Relaxed structures: P63/mmc La(0001) on P63mc GaN(0001)A

3 cells of La(0001) on 4 of GaN(0001)A, with [01-10] along [11-20]; the film is strained by −2.0% and −2.0% in the plane and +2.8% along its normal. The learned potential PET-MAD placed the film on the substrate, for up to three pairs of terminations. DFT then relaxed up to 6 Å on each side of the interface, with the rest of the substrate held and the rest of the film rigid, and the same atoms of each slab alone.

The interface (Ga36La12N36), relaxed in r2SCAN+rVV10:
84
Lattice="6.3647 0 0 -3.1824 5.512 0 0 0 48" pbc="T T F"
Ga 3.207 3.675 6.849
N 3.183 3.672 8.782
N 1.587 0.918 8.929
N 4.774 0.918 8.928
N -0.002 3.671 8.929
Ga -0.001 1.836 9.322
Ga 3.182 1.805 9.373
Ga -1.565 4.608 9.375
Ga 1.565 4.607 9.372
N 0.001 1.837 11.386
N 3.183 1.847 11.382
N -1.599 4.588 11.383
N 1.6 4.588 11.382
Ga 1.589 0.92 11.954
Ga 4.778 0.92 11.954
Ga 0.001 3.671 11.954
Ga 3.183 3.675 11.979
N 1.591 0.919 13.938
N 4.774 0.919 13.938
N 0 3.675 13.938
N 3.182 3.675 13.938
Ga 0 1.837 14.577
Ga 3.182 1.837 14.577
Ga -1.591 4.593 14.577
Ga 1.591 4.593 14.577
N 0 1.837 16.529
N 3.182 1.837 16.529
N -1.591 4.593 16.529
N 1.591 4.593 16.529
Ga 1.591 0.919 17.168
Ga 4.774 0.919 17.168
Ga 0 3.675 17.168
Ga 3.182 3.675 17.168
N 1.591 0.919 19.121
N 4.774 0.919 19.121
N 0 3.675 19.121
N 3.182 3.675 19.121
Ga 0 1.837 19.76
Ga 3.182 1.837 19.76
Ga -1.591 4.593 19.76
Ga 1.591 4.593 19.76
N 0 1.837 21.712
N 3.182 1.837 21.712
N -1.591 4.593 21.712
N 1.591 4.593 21.712
Ga 1.591 0.919 22.351
Ga 4.774 0.919 22.351
Ga 0 3.675 22.351
Ga 3.182 3.675 22.351
N 1.591 0.919 24.303
N 4.774 0.919 24.303
N 0 3.675 24.303
N 3.182 3.675 24.303
Ga 0 1.837 24.942
Ga 3.182 1.837 24.942
Ga -1.591 4.593 24.942
Ga 1.591 4.593 24.942
N 0.006 1.837 26.896
N 3.18 1.834 26.896
N -1.594 4.598 26.896
N 1.591 4.593 26.892
Ga 1.592 0.918 27.525
Ga 4.777 0.916 27.532
Ga 0 3.679 27.535
Ga 3.178 3.674 27.534
N 1.592 0.918 29.515
N 4.784 0.947 29.462
N -0.032 3.669 29.466
N 3.2 3.653 29.465
Ga 3.212 1.842 30.134
Ga -0.018 1.86 30.139
Ga -1.607 4.565 30.149
La 1.587 4.596 30.894
La 1.567 0.917 32.744
La -1.557 2.741 32.883
La 2.578 3.217 35.243
La -0.45 4.923 35.445
La -0.594 1.194 35.567
La 1.561 1.224 38.463
La -1.622 3.061 38.463
La 1.56 4.899 38.463
La 3.678 1.224 41.312
La 0.495 3.062 41.312
La -2.687 4.899 41.312

The strained slab of P63/mmc La(0001) alone (La12), relaxed in r2SCAN+rVV10:
12
Lattice="6.3647 0 0 -3.1824 5.512 0 0 0 22.4" pbc="T T F"
La 1.422 1.254 6.781
La -1.687 3.1 6.782
La 1.456 4.98 6.804
La 2.563 3.164 9.605
La -0.659 5.031 9.632
La -0.619 1.372 9.695
La 1.489 1.341 12.76
La -1.693 3.178 12.76
La 1.489 5.015 12.76
La 3.606 1.341 15.609
La 0.424 3.178 15.609
La -2.758 5.015 15.609

The interface (Ga36La12N36), relaxed in r2SCAN+rVV10:
84
Lattice="6.3647 0 0 -3.1824 5.512 0 0 0 46.08" pbc="T T F"
N 1.593 0.886 6.525
N -0.026 3.689 6.527
N 3.21 3.69 6.525
Ga 0.217 1.96 7.132
Ga 2.969 1.961 7.131
Ga 1.592 4.343 7.132
Ga -1.589 4.594 7.07
N -0.011 1.831 9.065
N 3.195 1.831 9.065
N -1.59 4.594 9.089
N 1.592 4.606 9.064
Ga 1.593 0.893 9.7
Ga 4.774 0.918 9.698
Ga -0.022 3.688 9.699
Ga 3.207 3.688 9.699
N 1.591 0.919 11.648
N 4.774 0.919 11.648
N 0 3.675 11.648
N 3.182 3.675 11.648
Ga 0 1.837 12.287
Ga 3.182 1.837 12.287
Ga -1.591 4.593 12.287
Ga 1.591 4.593 12.287
N 0 1.837 14.239
N 3.182 1.837 14.239
N -1.591 4.593 14.239
N 1.591 4.593 14.239
Ga 1.591 0.919 14.878
Ga 4.774 0.919 14.878
Ga 0 3.675 14.878
Ga 3.182 3.675 14.878
N 1.591 0.919 16.831
N 4.774 0.919 16.831
N 0 3.675 16.831
N 3.182 3.675 16.831
Ga 0 1.837 17.47
Ga 3.182 1.837 17.47
Ga -1.591 4.593 17.47
Ga 1.591 4.593 17.47
N 0 1.837 19.422
N 3.182 1.837 19.422
N -1.591 4.593 19.422
N 1.591 4.593 19.422
Ga 1.591 0.919 20.061
Ga 4.774 0.919 20.061
Ga 0 3.675 20.061
Ga 3.182 3.675 20.061
N 1.591 0.919 22.014
N 4.774 0.919 22.014
N 0 3.675 22.014
N 3.182 3.675 22.014
Ga 0 1.837 22.653
Ga 3.182 1.837 22.653
Ga -1.591 4.593 22.653
Ga 1.591 4.593 22.653
N 0.001 1.843 24.606
N 3.162 1.821 24.591
N -1.586 4.603 24.595
N 1.603 4.595 24.642
Ga 4.761 0.961 25.22
Ga 3.231 3.639 25.219
Ga -0.024 3.673 25.228
Ga 1.581 0.913 25.296
N 1.544 0.903 27.227
N 4.744 0.961 27.191
N 3.246 3.609 27.172
N 0.003 3.696 27.204
Ga 1.668 4.603 27.366
Ga -0.026 1.85 27.87
Ga -1.608 4.586 28.044
Ga 3.106 1.79 28.076
N -0.122 2.07 29.791
La 0.861 4.171 30.238
La 1.272 0.629 30.866
La 4.313 2.463 31.034
La 5.367 0.563 33.931
La 2.108 2.602 33.856
La -0.868 4.349 33.885
La 1.111 0.639 36.896
La 4.293 2.477 36.896
La 1.111 4.314 36.896
La 3.228 0.639 39.744
La 0.045 2.477 39.744
La 3.228 4.314 39.744
